Relaxed surfaces of Hg2Mn3O8 (C2/m)

Miller indices refer to the conventional cell with roughly a = 11.2 Å, b = 5.9 Å, c = 5.0 Å, beta = 109.5°. A slab's termination, or an adsorbate's site, needn't be the most stable one. Unless it was free, the lattice is the bulk crystal's, which may come from another functional.

A (100) slab with H2O added as an adsorbate (2 H, 8 Hg, 12 Mn and 33 O atoms), relaxed in r2SCAN+U with the first 16 atoms held:
55
Lattice="4.9791 5.8321 0 -4.9791 5.8321 0 0 0 24.1814" pbc="T T F"
Hg -2.435 2.917 6.487
Hg -2.456 8.747 6.474
O -0.395 2.913 7.049
O -0.418 8.745 7.053
O -3.434 4.619 7.169
O 1.552 4.628 7.171
O -0.864 5.828 7.246
O 4.115 5.831 7.247
O -3.426 7.033 7.173
O 1.549 7.043 7.171
Mn 0.028 1.466 8.194
Mn 0.028 4.36 8.193
Mn -2.47 5.824 8.227
Mn 2.509 5.836 8.227
Mn 0.021 7.299 8.192
Mn 0.02 10.192 8.193
O 0.633 2.915 9.221
O -1.561 4.498 9.229
O 3.411 4.508 9.243
O -4.156 5.827 9.214
O 0.823 5.831 9.21
O -1.56 7.146 9.236
O 3.416 7.163 9.244
O 0.624 8.747 9.223
Hg 2.402 2.921 10.558
Hg 2.397 8.771 10.567
Hg -0.747 5.863 11.143
Hg 4.238 5.856 11.103
O -1.766 4.246 12.411
O 1.108 5.844 12.389
O -1.8 7.509 12.364
O 0.822 2.986 12.487
O 3.265 4.299 12.488
O -3.993 5.86 12.509
O 3.254 7.447 12.469
O 0.832 8.755 12.484
Mn -0.862 2.951 13.445
Mn -3.303 4.434 13.526
Mn 1.679 4.437 13.46
Mn -3.313 7.295 13.504
Mn 1.644 7.282 13.477
Mn -0.839 8.759 13.454
O -2.459 2.915 14.437
O 2.524 2.965 14.439
O -0.008 7.354 14.356
O 0.026 4.325 14.518
O -2.73 5.878 14.531
O 0.139 1.819 14.576
O 2.148 5.863 14.592
O 0.154 9.898 14.583
Hg 4.226 5.85 15.162
H 0.285 3.811 15.3
Hg -0.664 6.458 16.033
H -1.973 5.127 17.56
O -1.162 5.614 17.747

A (100) slab with NH3 added as an adsorbate (3 H, 8 Hg, 12 Mn, 1 N and 32 O atoms), relaxed in r2SCAN+U with the first 16 atoms held:
56
Lattice="4.9791 5.8321 0 -4.9791 5.8321 0 0 0 24.1814" pbc="T T F"
Hg -2.435 2.917 6.487
Hg -2.456 8.747 6.474
O -0.395 2.913 7.049
O -0.418 8.745 7.053
O -3.434 4.619 7.169
O 1.552 4.628 7.171
O -0.864 5.828 7.246
O 4.115 5.831 7.247
O -3.426 7.033 7.173
O 1.549 7.043 7.171
Mn 0.028 1.466 8.194
Mn 0.028 4.36 8.193
Mn -2.47 5.824 8.227
Mn 2.509 5.836 8.227
Mn 0.021 7.299 8.192
Mn 0.02 10.192 8.193
O 0.633 2.915 9.224
O -1.559 4.499 9.232
O 3.411 4.506 9.245
O -4.159 5.828 9.214
O 0.823 5.831 9.213
O -1.56 7.147 9.233
O 3.415 7.164 9.235
O 0.626 8.746 9.222
Hg 2.407 2.911 10.564
Hg 2.418 8.742 10.562
Hg -0.746 5.817 11.138
Hg 4.202 5.814 11.109
O -1.763 4.19 12.412
O 1.1 5.793 12.407
O -1.793 7.458 12.357
O 0.835 2.929 12.51
O 3.243 4.261 12.516
O -3.985 5.81 12.487
O 3.273 7.39 12.491
O 0.845 8.724 12.451
Mn -0.823 8.696 13.439
Mn -0.849 2.903 13.477
Mn -3.311 4.37 13.494
Mn 1.644 4.388 13.503
Mn -3.315 7.243 13.488
Mn 1.623 7.249 13.471
O 0.031 7.363 14.348
O -2.462 2.886 14.443
O 0.058 4.201 14.513
O -2.756 5.808 14.529
O -2.425 8.705 14.468
O 0.16 1.731 14.573
O 2.064 5.825 14.648
O 0.162 9.847 14.576
Hg 4.152 5.787 15.01
Hg -0.714 5.661 15.666
H -1.938 7.882 16.061
N -1.499 7.311 16.811
H -0.747 7.857 17.216
H -2.189 7.089 17.517

A (100) slab with NH3 added as an adsorbate (3 H, 8 Hg, 12 Mn, 1 N and 32 O atoms), relaxed in r2SCAN+U with the first 16 atoms held:
56
Lattice="4.9791 5.8321 0 -4.9791 5.8321 0 0 0 24.1814" pbc="T T F"
Hg -2.435 2.917 6.487
Hg -2.456 8.747 6.474
O -0.395 2.913 7.049
O -0.418 8.745 7.053
O -3.434 4.619 7.169
O 1.552 4.628 7.171
O -0.864 5.828 7.246
O 4.115 5.831 7.247
O -3.426 7.033 7.173
O 1.549 7.043 7.171
Mn 0.028 1.466 8.194
Mn 0.028 4.36 8.193
Mn -2.47 5.824 8.227
Mn 2.509 5.836 8.227
Mn 0.021 7.299 8.192
Mn 0.02 10.192 8.193
O 0.633 2.915 9.224
O -1.56 4.499 9.232
O 3.41 4.507 9.246
O -4.158 5.828 9.213
O 0.824 5.831 9.212
O -1.561 7.148 9.234
O 3.414 7.164 9.237
O 0.626 8.746 9.222
Hg 2.4 2.919 10.565
Hg 2.412 8.747 10.564
Hg -0.759 5.83 11.134
Hg 4.194 5.826 11.108
O -1.781 4.209 12.411
O 1.082 5.81 12.406
O -1.81 7.473 12.358
O 0.815 2.948 12.51
O 3.225 4.278 12.517
O -4.003 5.827 12.485
O 3.255 7.41 12.486
O 0.825 8.742 12.452
Mn -0.842 8.714 13.44
Mn -0.868 2.922 13.475
Mn -3.331 4.388 13.494
Mn 1.622 4.406 13.501
Mn -3.336 7.262 13.487
Mn 1.604 7.269 13.47
O 0.015 7.383 14.35
O 2.498 8.735 14.442
O 0.036 4.222 14.512
O -2.777 5.826 14.529
O -2.446 8.721 14.47
O 0.14 1.749 14.57
O 2.043 5.843 14.648
O 0.144 9.866 14.577
Hg 4.127 5.805 15.005
Hg -0.735 5.685 15.667
H -1.983 7.893 16.055
N -1.505 7.349 16.802
H -0.742 7.918 17.149
H -2.157 7.146 17.549

A (100) slab (8 Hg, 12 Mn and 32 O atoms), relaxed in r2SCAN+U with the first 16 atoms held:
52
Lattice="4.9791 5.8321 0 -4.9791 5.8321 0 0 0 24.1814" pbc="T T F"
Hg -2.435 2.917 6.487
Hg -2.456 8.747 6.474
O -0.395 2.913 7.049
O -0.418 8.745 7.053
O -3.434 4.619 7.169
O 1.552 4.628 7.171
O -0.864 5.828 7.246
O 4.115 5.831 7.247
O -3.426 7.033 7.173
O 1.549 7.043 7.171
Mn 0.028 1.466 8.194
Mn 0.028 4.36 8.193
Mn -2.47 5.824 8.227
Mn 2.509 5.836 8.227
Mn 0.021 7.299 8.192
Mn 0.02 10.192 8.193
O 0.636 2.914 9.222
O -1.564 4.496 9.234
O 3.413 4.507 9.24
O -4.156 5.827 9.212
O 0.823 5.832 9.211
O -1.565 7.151 9.24
O 3.416 7.162 9.236
O 0.626 8.745 9.223
Hg 2.408 2.911 10.57
Hg 2.401 8.743 10.57
Hg -0.782 5.823 11.114
Hg 4.195 5.825 11.116
O -1.793 4.234 12.448
O -1.792 7.411 12.45
O 3.187 7.41 12.449
O 0.799 2.906 12.473
O 3.187 4.234 12.45
O -3.987 5.822 12.463
O 0.99 5.822 12.464
O 0.799 8.738 12.475
Mn -0.887 2.905 13.458
Mn -3.382 4.376 13.494
Mn 1.597 4.374 13.492
Mn -3.382 7.268 13.492
Mn 1.597 7.269 13.493
Mn -0.887 8.738 13.46
O -2.494 8.738 14.439
O 2.486 8.738 14.438
O 0.072 1.697 14.513
O 0.072 4.11 14.517
O 0.073 7.533 14.518
O 0.073 9.946 14.516
O -2.951 5.823 14.634
O 2.025 5.822 14.636
Hg -0.91 5.821 15.2
Hg 4.062 5.821 15.201
